Relaxed structures from a DFT study of 4H-SiC (P63mc) with In on 2.78% of the C sites (1.3×10²¹ cm⁻³); periodic array of neutral dopants, site beside 4 Si (hexagonal), at the undoped r2SCAN lattice

They can include metastable forms, forms that only their symmetry keeps from distorting, and reference structures, such as a clean host or a free molecule. Many lattices were held, and may come from another functional.

A doped cell (35 C, 1 In and 36 Si atoms, net moment 0.7 μB), relaxed in r2SCAN on the undoped crystal's lattice:
72
Lattice="9.2335 0 0 -4.6167 7.9964 0 0 0 10.0772" pbc="T T T"
Si 4.617 2.665 0.019
Si 0 5.331 -0.001
In 0 0 1.816
C 3.129 0.011 1.883
C 6.105 0.011 1.883
C 1.574 2.704 1.883
C 4.617 2.665 1.906
C 7.66 2.704 1.883
C 0 5.331 1.884
C 3.062 5.282 1.883
C 6.172 5.282 1.883
Si 3.08 1.778 2.535
Si 6.154 1.778 2.535
Si -1.544 4.439 2.51
Si 1.544 4.439 2.51
Si 4.617 4.44 2.535
Si 0 7.114 2.51
Si 0 2.107 2.678
Si -2.792 6.943 2.678
Si 2.792 6.943 2.678
C 3.073 1.774 4.429
C 6.161 1.774 4.429
C -1.537 4.444 4.402
C 1.537 4.444 4.402
C 4.617 4.448 4.429
C 0 7.105 4.402
C 0 1.837 4.513
C -3.025 7.078 4.513
C 3.025 7.078 4.513
Si 0 0 5.008
Si 4.617 2.665 5.048
Si 0 5.331 5.036
Si -1.552 2.693 5.071
Si 1.552 2.693 5.071
Si -3.061 5.306 5.071
Si 3.061 5.306 5.071
Si -1.509 7.994 5.071
Si 1.509 7.994 5.071
C 0 0 6.908
C -1.551 2.69 6.929
C 1.551 2.69 6.929
C 4.617 2.665 6.938
C -3.062 5.308 6.929
C 0 5.331 6.927
C 3.062 5.308 6.929
C -1.511 7.994 6.929
C 1.511 7.994 6.929
Si 1.576 0.91 7.492
Si 7.658 0.91 7.492
Si 4.617 6.177 7.492
Si 4.617 0.896 7.582
Si 0 3.556 7.559
Si 3.084 3.55 7.582
Si 6.149 3.55 7.582
Si -1.537 6.219 7.559
Si 1.537 6.219 7.559
C 1.596 0.921 9.34
C 7.637 0.921 9.34
C 4.617 6.154 9.34
C 4.617 0.891 9.469
C 0 3.553 9.454
C 3.08 3.553 9.469
C 6.154 3.553 9.469
C -1.54 6.22 9.454
C 1.54 6.22 9.454
Si 0 0 9.648
Si 3.072 0.002 10.066
Si 6.161 0.002 10.066
Si 1.538 2.66 10.066
Si 7.695 2.66 10.066
Si 3.082 5.335 10.066
Si 6.151 5.335 10.066

A doped cell (35 C, 1 In and 36 Si atoms, net moment 0.7 μB), relaxed in r2SCAN on the undoped crystal's lattice:
72
Lattice="9.2335 0 0 -4.6167 7.9964 0 0 0 10.0772" pbc="T T T"
Si 3.078 0.006 0.013
Si -1.539 2.665 0.002
Si 1.543 2.663 0.013
Si 4.612 2.663 0.013
Si -3.079 5.332 0.002
Si 0 5.332 0.002
C 0.058 0.034 1.778
C 6.098 0.034 1.778
C 3.078 5.264 1.778
C 3.078 0.001 1.89
C 1.539 2.666 1.89
C 4.616 2.666 1.89
C 7.694 2.663 1.895
C 0.002 5.333 1.895
C 6.152 5.333 1.895
Si 3.078 7.108 2.092
Si 0.007 1.77 2.505
Si 3.078 1.778 2.515
Si 6.149 1.77 2.505
Si -1.539 4.443 2.524
Si 1.549 4.441 2.505
Si 4.607 4.441 2.505
Si -3.081 7.118 2.505
Si 0.003 7.118 2.505
C 0.024 1.827 4.405
C 3.078 1.778 4.412
C 6.131 1.826 4.405
C -1.539 4.443 4.415
C 1.509 4.398 4.405
C 4.647 4.398 4.405
C -3.023 7.105 4.405
C -0.054 7.105 4.405
In 3.08 7.11 4.357
Si 3.078 0.003 5.037
Si -1.539 2.667 5.036
Si 1.54 2.665 5.037
Si 4.614 2.665 5.037
Si -3.077 5.331 5.036
Si -0.001 5.331 5.036
Si 0.294 0.171 5.202
Si 5.863 0.169 5.201
Si 3.077 4.994 5.201
C 3.078 0.002 6.927
C -1.539 2.667 6.921
C 1.539 2.666 6.927
C 4.616 2.666 6.927
C -3.077 5.331 6.921
C -0.001 5.331 6.921
C 0.046 0.027 7.031
C 6.109 0.027 7.031
C 3.077 5.278 7.031
Si 1.574 0.909 7.602
Si 4.581 0.91 7.601
Si 7.694 0.902 7.567
Si 3.077 3.514 7.601
Si 0.001 3.553 7.56
Si 6.153 3.553 7.56
Si -1.539 6.222 7.56
Si 1.527 6.213 7.567
Si 4.628 6.214 7.566
C 7.694 0.897 9.443
C 1.532 6.216 9.443
C 4.624 6.216 9.443
C 1.575 0.91 9.453
C 4.581 0.91 9.453
C 3.077 3.513 9.453
C 0.002 3.553 9.456
C 6.153 3.553 9.456
C -1.539 6.223 9.456
Si 0.034 0.021 10.012
Si 6.121 0.02 10.012
Si 3.078 5.292 10.012
